Relaxed crystal structures

Mn3Ge2Te6 (P-31c), relaxed in r2SCAN:
{"group": "P-31c", "cell": {"a": 7.142, "c": 14.33}, "sites": [["Mn", "4f", "1/3", "2/3", -0.0001], ["Mn", "2c", "1/3", "2/3", 0.25], ["Ge", "4e", 0, 0, 0.0848], ["Te", "12i", 0.3513, -0.0035, 0.1266]]}

Mn5Co8Ge3 (Pm-3m), relaxed in r2SCAN:
{"group": "Pm-3m", "cell": {"a": 5.686}, "sites": [["Mn", "1a", 0, 0, 0], ["Ge", "3c", 0, 0.5, 0.5], ["Mn", "1b", 0.5, 0.5, 0.5], ["Mn", "3d", 0.5, 0, 0], ["Co", "8g", 0.2503, 0.2503, 0.2503]]}

Mn2Co3Ge (Immm), relaxed in r2SCAN:
{"group": "Immm", "cell": {"a": 4.014, "b": 12.068, "c": 5.691}, "sites": [["Mn", "2a", 0, 0, 0], ["Ge", "4g", 0, 0.3326, 0], ["Mn", "2c", 0.5, 0.5, 0], ["Mn", "4h", 0, 0.3342, 0.5], ["Co", "4j", 0.5, 0, 0.2492], ["Co", "8l", 0, 0.1662, 0.2495]]}

Mn2GeAs3 (Cc), relaxed in r2SCAN:
{"group": "Cc", "cell": {"a": 7.069, "b": 12.309, "c": 6.913, "beta": 108.67}, "sites": [["Ge", "4a", 0, 0.0815, 0], ["Mn", "4a", -0.0111, 0.4158, -0.0076], ["Mn", "4a", -0.0034, 0.7512, -0.0057], ["As", "4a", 0.3619, 0.0839, 0.1119], ["As", "4a", 0.3693, 0.4203, 0.125], ["As", "4a", 0.371, 0.7443, 0.1129]]}

Mn5Co8Ge3 (I4/mmm), relaxed in r2SCAN:
{"group": "I4/mmm", "cell": {"a": 5.687, "c": 11.367}, "sites": [["Mn", "2a", 0, 0, 0], ["Ge", "2b", 0, 0, 0.5], ["Ge", "4d", 0, 0.5, 0.25], ["Mn", "4c", 0, 0.5, 0], ["Mn", "4e", 0, 0, 0.2491], ["Co", "16m", 0.2495, 0.2495, 0.125]]}

Mn5Co8Ge3 (R-3m), relaxed in r2SCAN:
{"group": "R-3m", "cell": {"a": 4.019, "c": 39.419}, "sites": [["Mn", "3a", 0, 0, 0], ["Ge", "3b", 0, 0, 0.5], ["Ge", "6c", 0, 0, 0.2501], ["Mn", "6c", 0, 0, 0.1251], ["Mn", "6c", 0, 0, 0.3748], ["Co", "6c", 0, 0, 0.0628], ["Co", "6c", 0, 0, 0.1874], ["Co", "6c", 0, 0, 0.3124], ["Co", "6c", 0, 0, 0.438]]}

Mn5Co8Ge3 (Cmmm), relaxed in r2SCAN:
{"group": "Cmmm", "cell": {"a": 11.377, "b": 8.041, "c": 4.019}, "sites": [["Mn", "2a", 0, 0, 0], ["Ge", "2b", 0.5, 0, 0], ["Ge", "4f", 0.25, 0.25, 0.5], ["Mn", "4g", 0.2493, 0, 0], ["Mn", "4j", 0, 0.2486, 0.5], ["Co", "8p", 0.125, 0.2499, 0], ["Co", "4h", 0.1251, 0, 0.5], ["Co", "4h", 0.3749, 0, 0.5]]}
